Relaxed point defects in Cd4Te2SeS (I-4)

Each is one defect in a periodic cell, named by the atoms that it adds and removes. Nearby atoms may have rearranged, and its site needn't be the most stable one. Unless it was free, the lattice is the bulk crystal's, which may come from another functional.

Cd in place of one S atom (Cd25S5Se6Te12, charge -1, atomic moments summing to 0.5 μB), relaxed in r2SCAN+rVV10:
48
Lattice="3.1239 -9.3718 -6.2284 3.1239 9.3718 -6.2284 9.3718 -3.1239 6.2284" pbc="T T T"
Te 6.208 -3.273 -9.588
Cd 7.279 -0.976 -8.339
Cd 5.076 0.956 -8.326
Cd 4.702 -4.766 -7.748
Te 9.04 -2.777 -6.483
Te 3.439 2.762 -6.42
S 6.28 -6.124 -6.262
Te 3.166 -3.01 -6.174
S 6.25 6.182 -6.18
Te 15.55 -3.077 -6.142
Cd 6.214 0.01 -5.969
Te 9.38 3 -6.046
Cd 10.957 -1.453 -4.928
Cd 4.907 -7.636 -4.777
Cd 13.758 -4.81 -4.784
Cd 7.694 -4.568 -4.791
Cd 4.895 4.506 -4.794
Cd 4.861 -1.584 -4.289
Cd 7.668 1.482 -4.281
Se 12.318 -3.13 -3.362
Se 6.307 -9.302 -3.269
Te 9.374 -6.167 -3.161
Te 3.129 -6.12 -3.232
Te 9.394 6.24 -3.075
Se 12.499 3.092 -3.029
Se 6.293 -3.305 -2.9
Te 9.533 -0.089 -2.926
Te 3.004 0.005 -2.907
Se 6.255 3.236 -2.916
Cd 10.936 -10.71 -1.565
Cd 7.818 -7.913 -1.575
Cd 10.931 -4.458 -1.527
Cd 4.64 1.752 -1.462
Cd 4.646 -4.678 -1.357
Cd 1.526 -1.779 -1.356
Cd 7.908 -1.815 -1.447
Cd 11.071 1.611 -1.349
Cd 7.77 4.716 -1.348
S 9.362 -9.321 -0.095
S 9.32 3.063 -0.104
Te 6.282 -0.022 0
S 9.438 -3.155 0.088
Cd 10.701 -7.76 1.422
Cd 4.55 -1.656 1.499
Cd 10.9 -1.579 1.481
Cd 7.985 1.62 1.534
Cd 8.017 -4.678 1.563
Se 9.439 0.021 3.067

Cd in place of one S atom (Cd25S5Se6Te12, charge -3, atomic moments summing to 0.5 μB), relaxed in r2SCAN+rVV10:
48
Lattice="3.1239 -9.3718 -6.2284 3.1239 9.3718 -6.2284 9.3718 -3.1239 6.2284" pbc="T T T"
Te 6.289 -3.096 -9.366
Cd 5.399 0.905 -7.79
Cd 4.688 -4.66 -7.659
Cd 7.508 -1.035 -7.684
Te 9.391 -3.08 -6.399
S 6.257 -6.104 -6.181
Te 15.571 -3.095 -6.164
S 6.234 6.187 -6.175
Te 3.259 -2.874 -6.002
Te 9.265 2.91 -5.996
Cd 7.351 0.696 -5.37
Cd 6.046 -1.819 -5.133
Cd 4.536 0.586 -5.12
Cd 4.889 -7.673 -4.682
Cd 13.8 -4.745 -4.669
Cd 7.733 -4.606 -4.678
Cd 11.068 -1.526 -4.728
Cd 4.8 4.596 -4.682
Se 6.306 -9.354 -3.2
Te 3.063 -6.176 -3.15
Te 9.301 0.044 -3.194
Se 6.315 2.962 -3.245
Se 12.572 -2.998 -3.124
Se 12.449 3.135 -3.117
Te 9.421 -6.139 -3.015
Te 2.845 0.149 -2.877
Se 6.287 -3.294 -2.843
Cd 7.756 4.446 -1.619
Cd 10.856 -10.741 -1.515
Cd 7.784 -7.91 -1.529
Cd 11.062 -4.386 -1.467
Cd 7.956 -1.737 -1.536
Cd 10.767 1.767 -1.545
Cd 4.62 1.902 -1.535
Cd 4.645 -4.708 -1.352
Cd 1.503 -1.853 -1.396
Te 12.455 0.033 -0.17
Te 6.252 0.043 -0.071
S 9.341 -9.324 -0.027
S 9.288 3.163 0.007
S 9.446 -3.062 0.061
Cd 10.763 -7.75 1.422
Cd 7.986 -4.65 1.431
Cd 4.543 -1.594 1.46
Cd 7.895 1.667 1.535
Cd 10.705 -1.375 1.552
Te 6.264 -3.137 3.084
Se 9.304 0.164 3.206

Cd in place of one Se atom (Cd25S6Se5Te12, charge +4), relaxed in r2SCAN+rVV10:
48
Lattice="3.1239 -9.3718 -6.2284 3.1239 9.3718 -6.2284 9.3718 -3.1239 6.2284" pbc="T T T"
Te 6.278 -3.221 -9.221
Cd 4.859 1.314 -8.071
Cd 7.979 -1.492 -7.907
Cd 4.641 -4.928 -7.692
Te 3.119 -9.289 -6.218
S 6.205 -6.182 -6.155
S 6.246 -0.074 -6.227
S 12.482 -0.001 -6.23
Te 9.294 -3.019 -6.016
Cd 8.172 1.092 -5.073
Cd 4.503 5.132 -5.12
Cd 4.663 1.437 -4.943
Cd 4.826 -7.713 -4.652
Cd 4.904 -1.802 -4.667
Cd 7.642 -4.812 -4.597
Cd 14.045 -4.718 -4.609
Cd 11.206 -1.445 -4.623
Se 6.278 -9.254 -3.093
Te 9.424 -6.225 -3.056
Te 3.147 -6.134 -3.128
Se 12.491 -3.187 -3.138
Te 3.127 0.016 -3.134
Te 9.335 6.196 -3.119
Se 6.3 -3.178 -3.02
Te 9.449 -0.016 -2.946
Cd 10.711 2.13 -1.762
Cd 10.815 -10.751 -1.555
Cd 7.909 -7.929 -1.487
Cd 4.611 -4.472 -1.483
Cd 10.871 -4.453 -1.491
Cd 7.837 -1.779 -1.461
Cd 1.487 -1.741 -1.419
Cd 4.322 1.395 -1.027
Cd 8.177 4.952 -0.982
Te 12.443 -0.006 -0.203
Te 6.275 -6.161 0.007
Te 12.472 -6.219 -0.033
S 9.388 -3.099 0.033
S 3.179 -2.987 -0.016
Te 6.343 -0.009 0.088
S 9.474 3.15 0.128
Cd 10.767 -7.87 1.436
Cd 8.04 -4.607 1.546
Cd 10.617 -1.51 1.525
Cd 4.513 -1.536 1.623
Cd 8.008 1.679 1.595
Se 9.475 -6.205 3.06
Se 9.328 0.018 3.149

Cd in place of one Se atom (Cd25S6Se5Te12, charge -2), loosely relaxed in r2SCAN+rVV10:
48
Lattice="3.1239 -9.3718 -6.2284 3.1239 9.3718 -6.2284 9.3718 -3.1239 6.2284" pbc="T T T"
Te 6.275 -0.036 -12.38
Te 6.656 -3.469 -9.465
Se 9.372 -0.072 -9.275
Te 6.143 3.193 -9.219
Cd 4.9 -4.853 -7.786
Cd 4.567 1.317 -7.785
Cd 7.793 -1.58 -7.73
S 6.23 -0.043 -6.411
Te 3.19 -3.098 -6.306
Te 9.513 -3.161 -6.175
S 12.505 0.007 -6.147
S 6.038 -6.205 -5.933
Cd 7.213 2.053 -5.166
Cd 5.196 4.118 -5.171
Cd 7.685 -4.705 -4.708
Cd 4.858 -1.411 -4.747
Cd 10.954 -1.362 -4.589
Cd 4.74 -7.808 -4.483
Cd 14.161 -4.873 -4.465
Te 9.008 0.3 -3.37
Se 12.461 -3.171 -3.239
Se 6.296 -3.014 -3.186
Te 9.426 -6.285 -3.139
Te 3.087 -0.025 -3.089
Te 9.461 6.257 -2.991
Cd 6.225 3.105 -2.795
Cd 10.644 1.824 -1.701
Cd 7.927 -8.042 -1.554
Cd 10.892 -4.487 -1.551
Cd 4.729 -4.391 -1.591
Cd 1.571 -1.781 -1.561
Cd 7.856 -1.543 -1.583
Cd 10.936 -10.725 -1.437
Cd 8.098 4.283 -1.399
Cd 4.436 1.889 -1.339
Te 12.242 -0.017 -0.221
Te 6.391 -6.156 -0.141
S 9.371 -3.03 -0.11
S 3.123 -3.139 -0.046
Te 6.153 -0.057 0.085
S 9.594 3.049 0.274
Cd 10.791 -7.773 1.495
Cd 7.998 -4.496 1.477
Cd 10.758 -1.623 1.542
Cd 8.017 1.494 1.516
Cd 4.5 -1.753 1.616
Se 9.297 -6.218 3.05
Se 9.443 -0.007 3.196

Cd in place of one Se atom (Cd25S6Se5Te12, charge -4), relaxed in r2SCAN+rVV10:
48
Lattice="3.1239 -9.3718 -6.2284 3.1239 9.3718 -6.2284 9.3718 -3.1239 6.2284" pbc="T T T"
Te 6.098 -3.229 -9.589
Se 9.374 -0.094 -9.343
Te 6.172 3.101 -9.255
Cd 7.671 -1.639 -7.937
Cd 4.759 -4.851 -7.74
Cd 4.614 1.351 -7.637
S 6.226 -0.229 -6.455
Te 9.398 -3.184 -6.326
Te 3.109 -3.122 -6.177
Te 15.578 -3.141 -6.209
Te 3.236 3.231 -6.089
S 6.104 -6.209 -6.038
Cd 13.686 -4.768 -4.811
Cd 11.087 -1.554 -4.788
Cd 7.579 1.377 -4.793
Cd 7.643 -4.651 -4.711
Cd 4.831 -1.405 -4.672
Cd 4.786 -7.823 -4.601
Cd 5.655 5.221 -4.281
Cd 5.41 2.539 -3.861
Te 9.402 -6.283 -3.171
Se 6.24 -3.076 -3.113
Se 12.442 -3.121 -3.119
Te 9.476 0.001 -3.146
Se 12.475 3.122 -3.107
Te 3.27 0.248 -3.004
Te 9.224 5.961 -2.899
Cd 6.999 3.993 -1.965
Cd 1.617 -1.589 -1.681
Cd 10.833 -10.864 -1.63
Cd 7.859 -8.009 -1.561
Cd 7.92 -1.701 -1.554
Cd 4.675 -4.521 -1.502
Cd 10.867 -4.529 -1.512
Cd 10.896 1.757 -1.399
Cd 5.005 2.184 -1.13
S 3.248 -2.887 -0.209
S 9.195 3.185 -0.162
S 9.393 -9.402 -0.048
Te 6.303 -6.274 -0.005
S 9.378 -3.121 0.016
Te 6.308 -0.09 0.092
Cd 10.711 -7.881 1.539
Cd 10.814 -1.583 1.486
Cd 8.114 1.6 1.456
Cd 7.956 -4.571 1.587
Cd 4.662 -1.718 1.616
Se 9.376 -0.028 3.135

Cd in place of one Se atom (Cd25S6Se5Te12, charge +3, atomic moments summing to 0.5 μB), relaxed in r2SCAN+rVV10:
48
Lattice="3.1239 -9.3718 -6.2284 3.1239 9.3718 -6.2284 9.3718 -3.1239 6.2284" pbc="T T T"
Te 6.326 -3.243 -9.272
Te 6.222 3.161 -9.321
Cd 4.759 1.286 -7.931
Cd 7.844 -1.4 -7.825
Cd 4.659 -4.894 -7.725
S 6.217 -0.039 -6.252
Te 3.145 -9.327 -6.232
S 6.189 -6.19 -6.162
S 12.481 -0.017 -6.213
Te 9.291 -3.072 -6.113
Cd 4.667 4.944 -5.034
Cd 7.931 1.334 -4.926
Cd 4.902 -1.682 -4.746
Cd 11.131 -1.479 -4.657
Cd 4.818 -7.723 -4.649
Cd 7.631 -4.785 -4.615
Cd 14.045 -4.757 -4.637
Cd 5.048 1.933 -4.49
Se 12.484 -3.197 -3.179
Te 3.169 0.056 -3.215
Se 6.252 -9.306 -3.104
Te 9.378 -6.243 -3.055
Se 6.26 -3.134 -3.083
Te 9.357 6.222 -3.139
Te 9.389 0.012 -3.014
Cd 10.84 1.955 -1.653
Cd 10.844 -10.755 -1.527
Cd 7.881 -7.996 -1.49
Cd 4.624 -4.492 -1.544
Cd 10.884 -4.473 -1.515
Cd 7.836 -1.782 -1.5
Cd 1.577 -1.706 -1.49
Cd 4.341 1.439 -1.094
Cd 8.196 4.897 -1.053
Te 12.422 -0.069 -0.162
Te 6.282 -6.171 -0.025
Te 12.466 -6.239 -0.026
S 9.37 -3.119 0.005
S 3.178 -3.039 -0.042
Te 6.317 -0.012 0.062
S 9.468 3.11 0.101
Cd 10.764 -7.88 1.475
Cd 8.031 -4.633 1.539
Cd 10.621 -1.547 1.515
Cd 4.489 -1.563 1.585
Cd 7.984 1.671 1.593
Se 9.461 -6.209 3.079
Se 9.329 0.011 3.138

Cd in place of one Se atom (Cd25S6Se5Te12, charge -1, atomic moments summing to 0.5 μB), relaxed in r2SCAN+rVV10:
48
Lattice="3.1239 -9.3718 -6.2284 3.1239 9.3718 -6.2284 9.3718 -3.1239 6.2284" pbc="T T T"
Te 6.27 -0.039 -12.401
Te 6.6 -3.492 -9.5
Se 9.366 -0.049 -9.316
Te 6.18 3.177 -9.266
Cd 4.838 -4.858 -7.787
Cd 7.752 -1.553 -7.832
Cd 4.586 1.311 -7.844
S 6.206 -0.063 -6.441
Te 3.185 -3.091 -6.284
S 12.504 0.004 -6.177
Te 9.393 -3.04 -6.098
S 6.127 -6.218 -6.031
Cd 7.188 1.985 -5.219
Cd 5.217 4.174 -5.192
Cd 7.643 -4.711 -4.663
Cd 4.866 -1.418 -4.739
Cd 4.776 -7.78 -4.565
Cd 10.988 -1.314 -4.577
Cd 14.113 -4.877 -4.535
Se 12.439 -3.179 -3.259
Te 9.024 0.342 -3.344
Se 6.292 -3.001 -3.159
Te 9.414 -6.273 -3.127
Te 3.203 0.098 -3.069
Te 9.33 6.126 -2.976
Cd 6.27 3.104 -2.835
Cd 10.745 1.825 -1.704
Cd 7.91 -8.044 -1.555
Cd 4.728 -4.41 -1.6
Cd 1.637 -1.691 -1.588
Cd 7.916 -1.566 -1.598
Cd 10.851 -10.822 -1.464
Cd 10.885 -4.477 -1.532
Cd 4.641 1.77 -1.171
Cd 7.893 4.404 -1.155
Te 12.289 -0.025 -0.221
Te 6.363 -6.18 -0.136
S 3.132 -3.119 -0.086
S 9.372 -3.041 -0.062
Te 6.248 -0.141 0.174
S 9.536 3.04 0.201
Cd 10.79 -7.79 1.487
Cd 7.973 -4.525 1.489
Cd 10.769 -1.604 1.546
Cd 4.463 -1.768 1.622
Cd 8.046 1.517 1.58
Se 9.367 -6.175 3.049
Se 9.395 -0.064 3.221

Cd in place of one Se atom (Cd25S6Se5Te12, charge -3, atomic moments summing to 0.5 μB), relaxed in r2SCAN+rVV10:
48
Lattice="3.1239 -9.3718 -6.2284 3.1239 9.3718 -6.2284 9.3718 -3.1239 6.2284" pbc="T T T"
Te 6.15 -3.257 -9.595
Se 9.37 -0.088 -9.345
Te 6.176 3.097 -9.272
Cd 7.665 -1.622 -7.933
Cd 4.779 -4.857 -7.753
Cd 4.599 1.37 -7.655
S 6.195 -0.224 -6.463
Te 9.372 -3.126 -6.275
Te 3.121 -3.124 -6.199
Te 15.574 -3.147 -6.202
S 6.128 -6.217 -6.056
Te 3.225 3.234 -6.087
Cd 7.587 1.361 -4.875
Cd 13.712 -4.789 -4.794
Cd 11.095 -1.521 -4.75
Cd 7.632 -4.655 -4.701
Cd 4.818 -1.411 -4.668
Cd 4.794 -7.82 -4.619
Cd 5.741 5.213 -4.283
Cd 5.425 2.514 -3.883
Te 9.398 -6.282 -3.174
Se 6.234 -3.074 -3.11
Se 12.443 -3.133 -3.127
Te 9.434 0.026 -3.132
Se 12.464 3.108 -3.119
Te 3.241 0.21 -2.991
Te 9.243 5.992 -2.894
Cd 6.927 4.074 -1.896
Cd 1.587 -1.62 -1.662
Cd 10.846 -10.854 -1.611
Cd 7.863 -8.016 -1.571
Cd 4.663 -4.525 -1.517
Cd 10.862 -4.538 -1.519
Cd 7.912 -1.715 -1.55
Cd 10.88 1.762 -1.396
Cd 5.015 2.138 -1.149
S 3.253 -2.889 -0.206
S 9.193 3.192 -0.15
S 9.39 -9.397 -0.041
Te 6.306 -6.27 -0.024
S 9.379 -3.131 0.016
Te 6.326 -0.091 0.1
Cd 10.729 -7.873 1.524
Cd 10.819 -1.597 1.492
Cd 8.118 1.602 1.469
Cd 7.944 -4.572 1.585
Cd 4.666 -1.701 1.617
Se 9.384 -0.03 3.14

Cd in place of one Te atom (Cd25S6Se6Te11, charge +2), relaxed in r2SCAN+rVV10:
48
Lattice="3.1239 -9.3718 -6.2284 3.1239 9.3718 -6.2284 9.3718 -3.1239 6.2284" pbc="T T T"
Te 6.283 -3.094 -9.371
Te 6.179 3.094 -9.358
Se 9.373 -0.032 -9.339
Cd 4.725 -4.782 -7.728
Cd 7.714 -1.339 -7.718
Cd 4.726 1.335 -7.708
S 6.28 -6.182 -6.26
Te 9.383 -3.083 -6.28
S 6.221 -0.006 -6.181
S 12.475 0.013 -6.208
Te 9.346 3.103 -6.209
S 6.254 6.174 -6.184
Cd 7.673 -4.647 -4.73
Cd 11.083 -1.524 -4.71
Cd 7.618 1.498 -4.681
Cd 4.834 4.658 -4.694
Cd 13.736 -4.887 -4.59
Cd 4.834 -1.49 -4.645
Cd 5.204 -7.417 -4.4
Se 12.52 -3.098 -3.155
Te 9.357 -6.246 -3.136
Se 6.213 -3.14 -3.116
Te 9.363 -0.026 -3.125
Se 6.233 3.1 -3.106
Se 12.455 3.111 -3.103
Te 9.376 6.198 -3.137
Te 3.069 0.042 -3.049
Cd 10.648 -10.481 -1.761
Cd 1.824 -1.972 -1.664
Cd 10.895 -4.496 -1.578
Cd 7.852 -1.778 -1.56
Cd 7.842 -7.963 -1.51
Cd 4.645 -4.553 -1.531
Cd 4.672 1.737 -1.478
Cd 10.866 1.661 -1.512
Cd 7.798 4.476 -1.509
Cd 11.689 5.484 -0.895
Te 12.484 -6.188 0.008
S 9.382 -3.136 -0.043
Te 6.263 -0.04 -0.012
Te 12.484 -0.035 0
S 9.334 3.071 -0.025
Cd 8.02 -4.654 1.434
Cd 10.771 -7.822 1.467
Cd 4.49 -1.588 1.466
Cd 10.725 -1.637 1.485
Cd 7.954 1.564 1.537
Se 9.426 0.005 3.13

Cd in place of one Te atom (Cd25S6Se6Te11, charge +4), relaxed in r2SCAN+rVV10:
48
Lattice="3.1239 -9.3718 -6.2284 3.1239 9.3718 -6.2284 9.3718 -3.1239 6.2284" pbc="T T T"
Te 6.254 -3.162 -9.314
Se 9.307 -0.074 -9.318
Cd 4.748 -4.967 -7.814
Cd 7.751 -1.488 -7.694
Cd 4.574 4.875 -7.669
Cd 4.442 0.953 -7.431
Te 3.208 -3.178 -6.258
Te 9.344 2.981 -6.276
S 6.285 -6.228 -6.244
Te 9.42 -3.142 -6.224
Te 15.517 -3.035 -6.152
S 6.302 -0.058 -6.185
Te 3.2 3.088 -6.109
Cd 5.205 -8.06 -5.015
Cd 7.734 -4.782 -4.731
Cd 13.906 -4.811 -4.661
Cd 4.887 -1.579 -4.688
Cd 11.126 -1.528 -4.742
Cd 7.608 1.477 -4.65
Cd 5.024 4.785 -4.454
Te 9.407 -6.324 -3.155
Se 6.306 -3.173 -3.187
Se 12.514 -3.134 -3.172
Te 9.409 -0.044 -3.161
Te 3.219 0.118 -3.237
Se 12.475 3.151 -3.089
Te 9.442 6.184 -3.092
Se 6.369 3.107 -3.047
Cd 10.915 -10.688 -1.595
Cd 7.872 -8.048 -1.647
Cd 10.95 -4.608 -1.621
Cd 7.905 -1.768 -1.599
Cd 1.585 -1.337 -1.6
Cd 10.708 1.665 -1.488
Cd 4.693 1.796 -1.52
Cd 7.918 4.507 -1.448
Cd 5.058 -4.206 -1.219
S 9.346 -9.404 -0.058
S 9.403 -3.219 -0.123
S 3.082 -3.095 -0.1
Te 6.227 -0.081 -0.096
S 9.398 3.107 0.044
Cd 10.413 -7.506 1.086
Cd 7.854 -4.575 1.317
Cd 7.937 1.554 1.418
Cd 10.5 -1.819 1.612
Cd 4.66 -1.534 1.667
Se 9.369 0.016 3.026

Cd in place of one Te atom (Cd25S6Se6Te11, charge -2), relaxed in r2SCAN+rVV10:
48
Lattice="3.1239 -9.3718 -6.2284 3.1239 9.3718 -6.2284 9.3718 -3.1239 6.2284" pbc="T T T"
Te 6.132 -2.99 -9.514
Cd 4.776 -4.813 -7.908
Cd 7.782 -1.336 -7.919
Cd 4.738 1.397 -7.843
S 6.33 -6.175 -6.393
Te 9.352 -3.096 -6.324
S 6.259 -0.018 -6.308
S 12.347 0.178 -6.131
S 6.477 6.051 -6.115
Cd 4.59 -7.933 -5.639
Cd 13.456 -4.748 -4.909
Cd 7.659 -4.741 -4.768
Cd 4.872 -1.555 -4.807
Cd 7.628 1.504 -4.773
Cd 11.077 -1.516 -4.722
Cd 4.784 4.754 -4.732
Se 6.11 -9.284 -3.366
Te 3.206 -6.413 -3.307
Se 6.231 -3.17 -3.167
Te 3.155 -0.066 -3.181
Se 6.259 3.151 -3.193
Te 9.343 -6.294 -3.137
Se 12.361 -3.152 -3.06
Te 9.331 -0.003 -3.096
Cd 7.703 -8.06 -1.647
Cd 4.63 -4.683 -1.631
Cd 4.672 1.729 -1.635
Cd 10.921 1.816 -1.566
Cd 7.908 4.546 -1.63
Cd 10.809 -4.565 -1.451
Cd 7.808 -1.782 -1.523
Cd 1.958 -1.478 -0.942
Cd 11.328 -10.387 -0.738
Cd 12.109 5.8 -0.215
S 9.11 2.888 -0.095
Te 12.464 -6.339 -0.016
Te 6.306 -6.24 0.029
S 9.294 -3.163 0.039
Te 6.095 -0.125 -0.029
Te 12.462 -0.035 -0.04
Cd 10.726 -1.64 1.529
Cd 7.857 1.398 1.518
Cd 10.675 -7.794 1.712
Cd 7.96 -4.647 1.698
Cd 4.574 -1.746 1.755
Se 9.337 -0.053 3.129
Se 9.521 -6.074 3.325
Te 6.492 -2.962 3.403

Cd in place of one Te atom (Cd25S6Se6Te11, charge -4), relaxed in r2SCAN+rVV10:
48
Lattice="3.1239 -9.3718 -6.2284 3.1239 9.3718 -6.2284 9.3718 -3.1239 6.2284" pbc="T T T"
Te 6.161 -3.067 -9.351
Cd 7.837 -1.335 -7.869
Cd 4.748 -4.933 -7.831
Cd 4.783 1.42 -7.835
S 6.254 -6.326 -6.322
Te 9.369 -3.114 -6.266
S 6.303 0.006 -6.283
S 6.392 6.143 -6.164
S 12.392 0.134 -6.112
Cd 4.492 -8.265 -5.651
Cd 7.615 -4.804 -4.799
Cd 13.734 -4.565 -4.753
Cd 4.921 -1.576 -4.829
Cd 11.153 -1.548 -4.691
Cd 7.659 1.531 -4.738
Cd 4.799 4.812 -4.718
Se 6.052 -9.239 -3.334
Te 3.295 -6.532 -3.348
Se 6.221 -3.212 -3.17
Te 3.195 -0.054 -3.247
Se 6.271 3.18 -3.171
Te 9.292 -6.334 -3.123
Te 9.356 -0.007 -3.082
Se 12.332 -3.15 -2.918
Cd 7.691 -8.158 -1.575
Cd 4.515 -4.679 -1.634
Cd 4.659 1.739 -1.639
Cd 7.943 4.597 -1.628
Cd 7.784 -1.788 -1.541
Cd 10.906 1.853 -1.543
Cd 10.766 -4.638 -1.413
Cd 1.822 -1.373 -0.999
Cd 11.513 -10.214 -0.825
Cd 11.817 5.843 -0.606
Te 12.504 0.005 -0.056
S 9.207 3.044 -0.056
Te 12.467 -6.374 0.031
Te 6.286 -6.216 0.006
S 9.264 -3.17 0.036
Te 6.08 -0.121 -0.032
Cd 7.846 1.527 1.391
Cd 10.756 -1.641 1.47
Cd 7.949 -4.679 1.698
Cd 10.694 -7.9 1.803
Cd 4.482 -1.728 1.78
Se 9.36 0.05 2.937
Se 9.532 -6.086 3.318
Te 6.509 -2.926 3.352

Cd in place of one Te atom (Cd25S6Se6Te11, charge +3, atomic moments summing to 0.5 μB), relaxed in r2SCAN+rVV10:
48
Lattice="3.1239 -9.3718 -6.2284 3.1239 9.3718 -6.2284 9.3718 -3.1239 6.2284" pbc="T T T"
Te 6.241 -3.145 -9.301
Se 9.349 -0.051 -9.295
Cd 5.011 4.466 -8.149
Cd 4.736 -4.953 -7.793
Cd 7.753 -1.452 -7.706
Cd 4.477 1.021 -7.469
Te 9.336 3.049 -6.255
S 6.286 -6.234 -6.241
Te 3.197 -3.161 -6.241
Te 9.401 -3.13 -6.215
S 6.29 -0.033 -6.18
S 12.493 -0.012 -6.24
Te 3.21 3.185 -6.218
Te 15.514 -3.012 -6.144
Cd 5.197 -8.051 -4.98
Cd 7.708 -4.767 -4.715
Cd 13.893 -4.794 -4.665
Cd 4.879 -1.551 -4.672
Cd 11.104 -1.51 -4.72
Cd 7.619 1.503 -4.644
Cd 4.947 4.792 -4.552
Se 6.275 -3.171 -3.159
Te 3.168 0.06 -3.168
Te 9.401 -6.305 -3.14
Se 12.491 -3.134 -3.148
Te 9.376 -0.039 -3.118
Se 6.313 3.143 -3.081
Te 9.413 6.215 -3.098
Se 12.482 3.151 -3.044
Cd 10.9 -10.677 -1.6
Cd 7.876 -8.001 -1.572
Cd 10.909 -4.582 -1.573
Cd 7.854 -1.769 -1.543
Cd 1.557 -1.476 -1.509
Cd 10.756 1.722 -1.514
Cd 4.693 1.775 -1.54
Cd 7.891 4.516 -1.472
Cd 4.846 -4.342 -1.371
S 9.394 -3.183 -0.074
S 3.04 -3.085 -0.053
Te 6.215 -0.054 -0.041
S 9.38 3.123 0.032
Cd 10.538 -7.6 1.248
Cd 7.925 -4.603 1.419
Cd 7.958 1.568 1.448
Cd 10.656 -1.719 1.526
Cd 4.558 -1.617 1.578
Se 9.395 0.005 3.025

Cd in place of one Te atom (Cd25S6Se6Te11, charge -1, atomic moments summing to 0.5 μB), relaxed in r2SCAN+rVV10:
48
Lattice="3.1239 -9.3718 -6.2284 3.1239 9.3718 -6.2284 9.3718 -3.1239 6.2284" pbc="T T T"
Te 6.234 -3.029 -9.459
Te 6.232 3.094 -9.362
Cd 4.794 -4.79 -7.877
Cd 7.804 -1.289 -7.873
Cd 4.705 1.332 -7.796
S 6.319 -6.156 -6.344
Te 9.358 -3.097 -6.33
S 6.234 -0.034 -6.258
S 12.377 0.095 -6.248
Te 9.428 3.101 -6.172
S 6.448 6.094 -6.077
Cd 4.332 -7.473 -5.438
Cd 13.669 -4.867 -4.895
Cd 11.125 -1.556 -4.759
Cd 7.658 -4.696 -4.748
Cd 4.819 -1.525 -4.728
Cd 7.619 1.483 -4.736
Cd 4.838 4.684 -4.699
Se 6.033 -9.22 -3.386
Se 12.464 -3.194 -3.154
Te 9.337 -6.265 -3.132
Se 6.227 -3.143 -3.143
Te 3.056 -0.097 -3.067
Te 9.354 -0.072 -3.139
Se 6.254 3.089 -3.123
Se 12.52 3.153 -3.051
Cd 7.686 -8.047 -1.683
Cd 4.629 1.684 -1.56
Cd 10.876 1.705 -1.569
Cd 7.906 4.554 -1.626
Cd 4.701 -4.609 -1.536
Cd 10.863 -4.539 -1.513
Cd 7.834 -1.785 -1.513
Cd 1.72 -1.927 -1.265
Cd 11.311 -10.431 -0.987
S 9.183 2.936 -0.107
Cd 12.345 5.882 -0.126
Te 12.475 -6.307 -0.018
S 9.341 -3.169 0.016
Te 6.145 -0.118 -0.005
Te 12.475 -0.049 -0.018
Cd 10.741 -1.656 1.533
Cd 7.864 1.488 1.502
Cd 10.665 -7.846 1.562
Cd 7.938 -4.581 1.647
Cd 4.534 -1.645 1.764
Se 9.385 0.018 3.076
Te 6.489 -2.936 3.402
